Relaxed structures from a DFT study of a regular O atom near the interface of amorphous Al2O3 on amorphous InGaZnO4

They can include metastable forms and reference structures, such as a clean host or a free molecule. Learned potentials proposed many of the starting structures, and made any amorphous part.

A reaction's end (Al52Ga20HIn20O158Zn20, charge +1), relaxed in HSE06:
271
Lattice="11 0 0 0 11 0 0 0 25.6374" pbc="T T T"
O 7.561 9.463 0.235
O 0.246 9.888 0.23
Ga 8.28 3.685 0.26
In 2.585 3.968 0.436
Zn 6.81 0.206 0.555
O 5.698 7.183 0.622
Zn 3.574 0.517 0.652
O 8.977 5.275 0.976
In 10.934 6.09 1.046
Ga 5.693 5.299 1.052
In 3.584 7.505 1.051
O 1.379 7.662 1.075
In 9.391 9.074 1.05
O 5.879 3.215 1.167
O 3.839 5.392 1.283
O 3.055 2.232 1.557
O 9.047 2.655 1.611
Zn 10.962 2.856 1.608
O 3.321 9.763 1.579
O 0.406 0.929 1.735
Zn 1.451 9.561 1.785
O 5.613 0.3 2.137
O 0.881 4.463 2.166
Ga 5.864 2.055 2.538
O 9.657 7.448 2.45
O 8.893 10.422 2.66
O 6.418 5.577 2.848
Zn 8.445 5.663 2.813
Ga 10.447 0.262 3.141
O 4.409 7.713 3.069
Ga 2.927 2.145 3.344
In 4.418 9.862 3.364
Zn 8.854 2.786 3.531
O 0.52 9.687 3.517
O 1.191 6.717 3.682
O 7.171 1.902 3.821
Ga 10.77 7.857 3.824
H 2.146 10.957 3.796
O 4.666 2.646 3.856
Ga 1.369 4.865 3.932
O 2.978 0.392 4.013
Zn 5.072 4.671 3.999
O 9.245 4.53 4.219
O 1.69 2.985 4.337
Zn 3.028 7.081 4.282
In 6.141 7.371 4.289
O 6.165 9.452 4.37
In 7.641 10.894 4.414
O 10.109 1.464 4.469
O 3.254 5.136 4.525
O 7.969 6.987 5.123
O 3.056 8.839 5.123
Zn 1.266 9.415 5.383
Ga 5.755 2.35 5.516
O 6.224 4.154 5.524
Zn 0.109 2.803 5.622
O 10.763 8.074 5.633
O 0.842 4.855 5.828
O 8.954 10.134 5.85
In 8.271 5.042 5.94
O 6.692 0.897 6.085
O 5.101 6.816 6.076
In 2.778 3.948 6.287
O 4.136 2.242 6.518
Zn 0.363 6.498 6.71
In 8.773 8.235 6.731
In 4.006 8.31 6.937
O 0.966 10.636 6.861
In 9.944 0.449 7.089
Zn 2.757 0.845 7.065
O 1.476 2.474 7.138
O 9.738 2.546 7.122
Zn 5.634 5.369 7.382
O 9.494 6.284 7.36
O 4.228 10.369 7.361
O 1.808 7.675 7.605
O 7.47 4.478 7.781
In 6.428 10.831 7.822
O 3.967 4.45 7.915
O 7.045 8.798 7.851
Ga 0.913 9.248 8.119
O 8.407 0.406 8.525
Ga 4.363 2.701 8.504
O 10.169 8.908 8.531
In 8.053 2.596 8.553
O 6.046 1.928 8.655
In 0.254 3.056 8.765
Zn 8.603 5.548 9.002
O 3.309 1.166 9.068
O 4.224 8.299 9.053
O 10.917 1.006 9.308
O 5.901 6.081 9.283
Ga 3.899 10.196 9.255
O 2.02 9.747 9.501
O 9.479 3.847 9.637
Zn 2.32 7.485 9.565
In 6.312 8.111 9.678
O 5.66 10.425 9.908
Zn 1.639 0.586 10.031
O 1.632 3.922 10.016
Ga 9.985 7.947 10.143
O 8.333 7.073 10.225
O 4.485 3.42 10.354
Ga 4.73 5.268 10.413
O 0.495 6.955 10.404
In 9.367 0.248 10.51
Zn 6.013 1.403 10.579
O 7.944 1.791 10.694
O 3.229 6.378 10.805
Ga 2.836 3.049 11.184
O 9.74 9.382 11.322
O 2.128 1.435 11.641
In 1.19 5.363 11.644
In 9.169 3.093 11.714
O 3.443 9.333 11.867
Zn 7.519 6.378 12.004
Ga 4.24 7.501 12.016
O 5.942 8.434 11.974
O 5.436 5.91 12.063
O 5.211 1.233 12.285
O 10.968 3.709 12.307
O 10.108 1.038 12.443
Zn 5.056 10.325 12.354
O 8.106 4.654 12.476
O 2.812 4.238 12.551
Ga 0.897 1.246 12.97
Ga 9.812 8.946 13.131
O 8.314 7.796 13.263
Ga 2.297 9.111 13.316
O 0.545 8.287 13.439
Zn 4.34 4.869 13.466
O 3.245 7.344 13.526
Ga 5.961 2.025 13.716
O 0.564 5.639 13.666
O 7.825 2.201 13.784
Ga 6.697 8.457 13.817
O 1.514 10.754 13.857
O 5.882 3.826 14.033
Al 0.052 4.018 14.112
Al 7.733 4.096 14.102
O 6.262 10.209 14.079
O 0.807 2.409 14.343
O 9.516 10.012 14.593
Al 0.632 7.005 14.681
In 9.291 1.109 14.825
O 9.412 3.841 14.871
O 7.443 5.61 15.069
O 3.087 9.243 15.098
O 5.718 7.622 15.235
Al 3.624 7.519 15.335
O 5.328 1.463 15.394
O 4.115 5.703 15.352
O 10.185 7.28 15.632
Al 1.919 10.457 15.608
Al 6.177 10.939 15.689
O 3.051 3.395 15.786
O 1.964 6.78 15.764
Al 5.808 5.721 15.851
O 0.669 4.261 16.016
Al 1.377 2.515 16.068
Al 2.444 5.048 16.074
Al 8.621 6.525 16.072
Al 9.812 9.02 16.084
O 7.817 0.329 16.235
O 2.222 1.002 16.291
O 8.158 8.289 16.34
Al 4.58 2.778 16.405
O 0.462 9.69 16.356
O 10.487 1.887 16.492
Al 9.778 3.586 16.682
O 5.721 4.126 16.787
O 5.512 9.761 16.798
Al 6.493 8.237 16.943
O 8.049 2.833 17.247
O 8.915 5.167 17.204
O 3.943 7.675 17.287
O 6.647 6.413 17.374
Al 7.258 4.351 17.628
O 2.717 10.184 17.7
Al 7.874 1.176 17.786
O 2.498 5.208 17.843
Al 4.168 9.321 17.843
O 4.265 1.955 17.916
O 1.515 2.592 18.034
Al 2.614 1.064 18.129
Al 0.981 9.601 18.064
Al 2.705 6.88 18.314
O 10.311 3.534 18.489
O 1.355 7.964 18.546
O 10.166 9.111 18.514
O 6.456 0.553 18.636
Al 10.865 1.802 18.629
Al 1.139 4.311 18.645
O 6.718 8.511 18.716
O 0.844 0.218 18.814
O 9.3 0.835 18.757
O 0.111 5.762 18.885
Al 9.445 5.073 19.201
Al 7.193 6.804 19.155
O 7.45 4.772 19.332
O 8.933 6.858 19.314
Al 10.684 7.456 19.258
Al 5.089 1.531 19.455
O 4.532 9.363 19.624
Al 9.467 10.312 19.63
Al 6.358 9.988 19.785
O 3.318 0.904 19.871
O 3.443 6.749 19.922
O 1.873 4.244 20.333
O 0.439 1.926 20.427
O 5.966 2.826 20.421
O 5.937 6.41 20.353
O 7.979 10.177 20.48
Al 0.951 0.208 20.701
Al 4.826 7.781 20.725
Al 6.137 4.643 20.777
O 2.042 9.765 20.826
O 5.554 0.378 20.869
O 9.755 4.721 20.923
Al 3.724 10.483 20.916
Al 2.936 5.488 21.039
O 0.089 7.488 20.985
O 10.425 10.375 21.063
O 6.174 8.813 21.448
Al 1.295 2.998 21.459
O 4.361 4.588 21.62
Al 1.647 8.176 21.747
Al 6.587 1.689 21.773
Al 0.04 5.787 21.788
O 3.591 8.243 21.988
O 1.804 6.285 22.13
Al 7.587 9.625 22.107
O 8.252 2.342 22.202
O 7.178 4.857 22.285
Al 8.861 4.191 22.366
O 0.98 0.475 22.515
O 2.678 2.455 22.497
O 0.416 3.966 22.606
O 3.837 10.928 22.717
Al 10.592 10.238 22.848
Al 4.133 3.372 22.884
O 7.003 0.12 22.981
O 9.044 9.069 22.962
O 5.605 2.416 23.085
O 9.777 5.934 23.071
Al 2.449 0.846 23.295
O 0.754 8.86 23.253
O 5.032 6.471 23.59
Al 4.141 7.93 23.611
Al 6.569 5.758 23.691
Al 9.269 7.458 23.732
Al 5.338 10.842 23.653
Al 8.67 1.683 23.811
O 9.972 0.504 24.157
O 9.294 3.51 24.16
O 7.577 7.159 24.175
O 5.364 9.148 24.222
Al 0.078 3.877 24.292
O 4.065 3.5 24.649
O 2.829 8.059 24.751
O 2.134 0.507 24.955
Al 5.708 2.668 24.979
Al 1.034 8.385 24.976
O 5.16 0.833 25.124
O 7.485 1.942 25.137
O 6.666 4.593 25.068
O 1.002 5.083 25.162
O 10.255 7.66 25.198
Al 6.549 8.216 25.163
O 0.534 2.533 25.324
Al 0.428 0.716 25.488
